Relaxed structures: I41/amd Sn(110) on P63/mmc Hf(0001)

4 cells of Sn(110) on 6 of Hf(0001), with [001] along [11-20]; the film is strained by +0.2% and −0.1% in the plane and +0.1% along its normal. The learned potential PET-MAD placed the film on the substrate, for up to three pairs of terminations. DFT then relaxed up to 6 Å on each side of the interface, with the rest of the substrate held and the rest of the film rigid, and the same atoms of each slab alone.

The interface (Hf30Sn24), relaxed in r2SCAN+rVV10:
54
Lattice="3.1827 0 0 0 16.5379 0 0 0 35.84" pbc="T T F"
Hf 1.588 0.919 6.563
Hf 3.179 3.675 6.563
Hf 1.588 6.431 6.563
Hf 3.179 9.188 6.563
Hf 1.588 11.944 6.563
Hf 3.179 14.7 6.563
Hf 3.182 1.836 8.984
Hf 1.591 4.592 8.984
Hf 3.182 7.349 8.984
Hf 1.591 10.105 8.984
Hf 3.182 12.861 8.984
Hf 1.591 15.618 8.984
Hf 1.591 0.919 11.546
Hf 0 3.675 11.546
Hf 1.591 6.431 11.546
Hf 0 9.188 11.546
Hf 1.591 11.944 11.546
Hf 0 14.7 11.546
Hf 1.598 4.631 13.993
Hf 3.176 12.884 14.046
Hf 0.011 1.8 14.056
Hf 3.177 7.348 14.138
Hf 1.585 10.08 14.113
Hf 1.587 15.611 14.111
Hf 0.006 3.682 16.34
Hf 1.62 0.966 16.547
Hf 1.573 6.327 16.542
Hf 1.585 11.952 16.455
Hf 3.171 9.184 16.616
Hf 3.174 14.686 16.57
Sn 1.602 3.632 18.81
Sn 3.178 11.882 18.922
Sn 1.61 8.033 19.007
Sn 1.505 15.755 18.985
Sn 1.755 1.463 20.915
Sn 1.446 5.784 20.939
Sn 2.693 9.878 21.065
Sn 0.533 13.902 21.08
Sn 0.006 7.685 23.03
Sn 3.119 16.068 23.029
Sn 1.552 3.616 23.088
Sn 1.555 11.876 23.107
Sn 0.788 1.534 25.134
Sn 2.38 5.669 25.134
Sn 0.788 9.803 25.134
Sn 2.38 13.938 25.134
Sn 3.177 3.602 27.259
Sn 1.586 7.736 27.259
Sn 3.177 11.871 27.259
Sn 1.586 16.005 27.259
Sn 2.391 1.528 29.243
Sn 0.8 5.663 29.243
Sn 2.391 9.797 29.243
Sn 0.8 13.932 29.243

The strained slab of I41/amd Sn(110) alone (Sn24), relaxed in r2SCAN+rVV10:
24
Lattice="3.1827 0 0 0 16.5379 0 0 0 24" pbc="T T F"
Sn 0.621 3.227 6.851
Sn 2.219 7.359 6.854
Sn 0.625 11.495 6.851
Sn 2.219 15.628 6.855
Sn 2.27 1.327 8.814
Sn 0.692 5.46 8.816
Sn 2.277 9.596 8.812
Sn 0.689 13.728 8.815
Sn 2.04 3.46 10.94
Sn 0.442 7.595 10.938
Sn 2.04 11.729 10.94
Sn 0.451 15.864 10.939
Sn 0.768 1.523 13.01
Sn 2.36 5.657 13.01
Sn 0.768 9.791 13.01
Sn 2.36 13.926 13.01
Sn 3.157 3.59 15.135
Sn 1.565 7.725 15.135
Sn 3.157 11.859 15.135
Sn 1.565 15.994 15.135
Sn 2.371 1.517 17.119
Sn 0.78 5.651 17.119
Sn 2.371 9.786 17.119
Sn 0.78 13.92 17.119
